Relaxed structures: Fm-3m LuS(100) on P-4m2 Ga2AsP(100) [zincblende (110)]

3 cells of LuS(100) on 2 of Ga2AsP(100), with [011] along [010]; the film is strained by +3.6% and −1.8% in the plane and +0.1% along its normal. The learned potential PET-MAD placed the film on the substrate, for up to three pairs of terminations. DFT then relaxed up to 6 Å on each side of the interface, with the rest of the substrate held and the rest of the film rigid, and the same atoms of each slab alone.

The interface (12 As, 24 Ga, 15 Lu, 12 P and 15 S atoms), relaxed in r2SCAN+rVV10:
78
Lattice="3.9122 0 0 0 11.1223 0 0 0 50.4" pbc="T T F"
As 0 0.17 7.451
As 0 5.731 7.451
Ga 1.956 4.547 8.187
Ga 1.956 10.108 8.187
Ga 0.007 1.435 9.573
Ga 0.007 6.996 9.573
P 1.962 2.784 9.72
P 1.962 8.345 9.72
As 0.004 0.038 11.613
As 0.004 5.599 11.613
Ga 1.96 4.15 11.67
Ga 1.96 9.711 11.67
Ga 0 1.439 13.598
P 1.956 2.781 13.598
Ga 0 7 13.598
P 1.956 8.342 13.598
As 0 0 15.554
Ga 1.956 4.122 15.554
As 0 5.561 15.554
Ga 1.956 9.683 15.554
Ga 0 1.439 17.51
P 1.956 2.781 17.51
Ga 0 7 17.51
P 1.956 8.342 17.51
As 0 0 19.466
Ga 1.956 4.122 19.466
As 0 5.561 19.466
Ga 1.956 9.683 19.466
Ga 0 1.439 21.422
P 1.956 2.781 21.422
Ga 0 7 21.422
P 1.956 8.342 21.422
As 0 0 23.379
Ga 1.956 4.122 23.379
As 0 5.561 23.379
Ga 1.956 9.683 23.379
Ga 3.91 1.543 25.26
P 1.954 8.247 25.3
P 1.954 2.873 25.391
Ga 3.91 6.9 25.412
As 3.909 0.019 27.078
Ga 1.953 9.745 27.082
Ga 1.952 4.091 27.494
As 3.908 5.602 27.539
Ga 3.907 1.102 29.219
P 1.951 8.799 29.259
P 1.951 2.556 29.415
Ga 3.908 7.345 29.355
Lu 1.951 10.982 31.055
Lu 1.95 7.319 31.618
Lu 1.95 3.447 32.014
S 3.906 5.318 32.095
S 3.906 9.21 32.179
S 3.906 1.609 32.263
S 1.949 7.249 34.679
Lu 3.905 1.686 34.841
S 1.949 3.54 34.77
Lu 3.905 5.386 34.765
Lu 3.905 9.11 34.768
S 1.949 10.951 34.807
S 3.906 1.681 37.469
Lu 1.95 3.535 37.469
S 3.906 5.388 37.469
Lu 1.95 7.242 37.469
S 3.906 9.096 37.469
Lu 1.95 10.95 37.469
S 1.95 3.535 40.103
S 1.95 7.243 40.103
S 1.95 10.95 40.103
Lu 3.907 1.68 40.16
Lu 3.907 5.388 40.16
Lu 3.907 9.095 40.16
Lu 1.953 3.53 42.663
Lu 1.953 7.237 42.663
Lu 1.953 10.944 42.663
S 3.909 1.678 42.966
S 3.909 5.385 42.966
S 3.909 9.093 42.966

The strained slab of Fm-3m LuS(100) alone (15 Lu and 15 S atoms), relaxed in r2SCAN+rVV10:
30
Lattice="3.9122 0 0 0 11.1223 0 0 0 24" pbc="T T F"
S 3.904 1.702 6.505
S 3.904 5.41 6.505
S 3.904 9.117 6.505
Lu 1.948 3.556 6.89
Lu 1.948 7.263 6.89
Lu 1.948 10.971 6.89
Lu 3.904 1.703 9.287
Lu 3.904 5.41 9.287
Lu 3.904 9.118 9.287
S 1.948 3.557 9.412
S 1.948 7.264 9.412
S 1.948 10.971 9.412
S 3.904 1.703 12.002
Lu 1.948 3.557 12.002
S 3.904 5.411 12.002
Lu 1.948 7.264 12.002
S 3.904 9.118 12.002
Lu 1.948 10.972 12.002
S 1.949 3.558 14.636
S 1.949 7.265 14.636
S 1.949 10.973 14.636
Lu 3.906 1.703 14.693
Lu 3.906 5.41 14.693
Lu 3.906 9.117 14.693
Lu 1.951 3.552 17.196
Lu 1.951 7.259 17.196
Lu 1.951 10.967 17.196
S 3.908 1.7 17.5
S 3.908 5.408 17.5
S 3.908 9.115 17.5

The interface (12 As, 24 Ga, 15 Lu, 12 P and 15 S atoms), relaxed in r2SCAN+rVV10:
78
Lattice="3.9122 0 0 0 11.1223 0 0 0 50.4" pbc="T T F"
P 1.956 2.947 7.463
P 1.956 8.508 7.463
Ga 3.911 1.808 8.004
Ga 3.911 7.369 8.004
Ga 1.962 4.116 9.531
Ga 1.962 9.678 9.531
As 0.005 5.553 9.575
As 0.005 11.114 9.575
Ga 0.002 1.444 11.545
P 1.958 2.796 11.532
Ga 0.002 7.005 11.545
P 1.958 8.357 11.532
As 0 0 13.492
Ga 1.956 4.122 13.492
As 0 5.561 13.492
Ga 1.956 9.683 13.492
Ga 0 1.439 15.449
P 1.956 2.781 15.449
Ga 0 7 15.449
P 1.956 8.342 15.449
As 0 0 17.405
Ga 1.956 4.122 17.405
As 0 5.561 17.405
Ga 1.956 9.683 17.405
Ga 0 1.439 19.361
P 1.956 2.781 19.361
Ga 0 7 19.361
P 1.956 8.342 19.361
As 0 0 21.317
Ga 1.956 4.122 21.317
As 0 5.561 21.317
Ga 1.956 9.683 21.317
Ga 0 1.439 23.273
P 1.956 2.781 23.273
Ga 0 7 23.273
P 1.956 8.342 23.273
Ga 1.954 9.789 25.148
As 3.91 5.477 25.2
As 3.91 0.098 25.299
Ga 1.954 4.039 25.289
Ga 3.908 7.077 26.982
P 1.952 8.374 26.976
Ga 3.909 1.421 27.4
P 1.952 2.824 27.381
Ga 1.95 9.36 29.098
Ga 1.951 4.404 29.222
As 3.907 5.986 29.161
As 3.906 10.927 29.358
Lu 3.906 8.172 31.015
Lu 3.905 4.463 31.521
Lu 3.904 0.603 32.041
S 1.948 2.479 32.105
S 1.949 6.346 32.148
S 1.948 9.877 32.242
S 3.904 4.403 34.682
Lu 1.948 6.264 34.745
S 3.904 0.692 34.771
Lu 1.948 2.537 34.77
S 3.904 8.102 34.798
Lu 1.948 9.964 34.826
Lu 3.904 0.688 37.462
S 1.948 2.541 37.462
Lu 3.904 4.395 37.462
S 1.948 6.249 37.462
Lu 3.904 8.102 37.462
S 1.948 9.956 37.462
S 3.905 0.688 40.096
S 3.905 4.396 40.096
S 3.905 8.103 40.096
Lu 1.95 2.541 40.153
Lu 1.95 6.248 40.153
Lu 1.95 9.955 40.153
Lu 3.907 0.682 42.656
Lu 3.907 4.39 42.656
Lu 3.907 8.097 42.656
S 1.951 2.538 42.96
S 1.951 6.245 42.96
S 1.951 9.953 42.96
